Relaxed surfaces of V6Cu7Li (C2/m)

Miller indices refer to the conventional cell with roughly a = 8.5 Å, b = 8.5 Å, c = 9.9 Å, beta = 102.4°. A slab's termination, or an adsorbate's site, needn't be the most stable one. Unless it was free, the lattice is the bulk crystal's, which may come from another functional.

A (001) slab (28 Cu, 4 Li and 24 V atoms), relaxed in r2SCAN:
56
Lattice="6.028 0 0 -0.0047 6.028 0 0 0 32.7257" pbc="T T F"
Li 0.028 0.028 6.982
Cu 5.89 2.96 7.496
Cu 3.148 3.15 7.501
Cu 2.955 5.892 7.496
Cu 4.478 1.39 8.629
Cu 1.551 1.552 8.585
Cu 1.386 4.479 8.629
Cu 4.65 4.653 8.668
V 0.046 0.046 10.131
V 3.035 3.037 10.11
V 6.003 2.978 10.1
V 2.973 6.005 10.1
V 1.514 1.515 11.521
V 4.517 1.511 11.525
V 1.507 4.518 11.525
V 4.517 4.52 11.52
V 2.99 2.993 12.921
V 6 6.005 12.906
V 3.044 0.02 12.956
V 0.017 3.044 12.956
Cu 1.455 1.456 14.385
Cu 4.567 1.566 14.424
Cu 4.458 4.461 14.398
Cu 1.562 4.569 14.424
Cu 3.051 0.089 15.701
Cu 2.932 2.935 15.71
Cu 0.086 3.051 15.701
Li 5.983 5.988 15.758
Cu 1.461 1.462 17.025
Cu 4.577 1.586 17.021
Li 4.45 4.453 16.96
Cu 1.583 4.578 17.021
Cu 3.076 0.065 18.301
Cu 2.977 2.979 18.327
Cu 0.063 3.076 18.301
Cu 6.005 6.009 18.34
V 1.506 1.508 19.807
V 4.559 1.543 19.769
V 4.524 4.527 19.816
V 1.539 4.56 19.769
V 0.02 0.02 21.209
V 3.034 0.027 21.2
V 0.025 3.034 21.2
V 3.022 3.025 21.201
V 1.509 1.51 22.617
V 4.559 1.561 22.626
V 4.5 4.503 22.594
V 1.557 4.56 22.626
Cu 3.149 0.058 24.098
Cu 2.994 2.997 24.14
Cu 0.055 3.149 24.098
Cu 5.918 5.923 24.06
Cu 1.398 1.399 25.226
Cu 4.672 1.58 25.232
Cu 1.577 4.673 25.232
Li 4.513 4.517 25.746
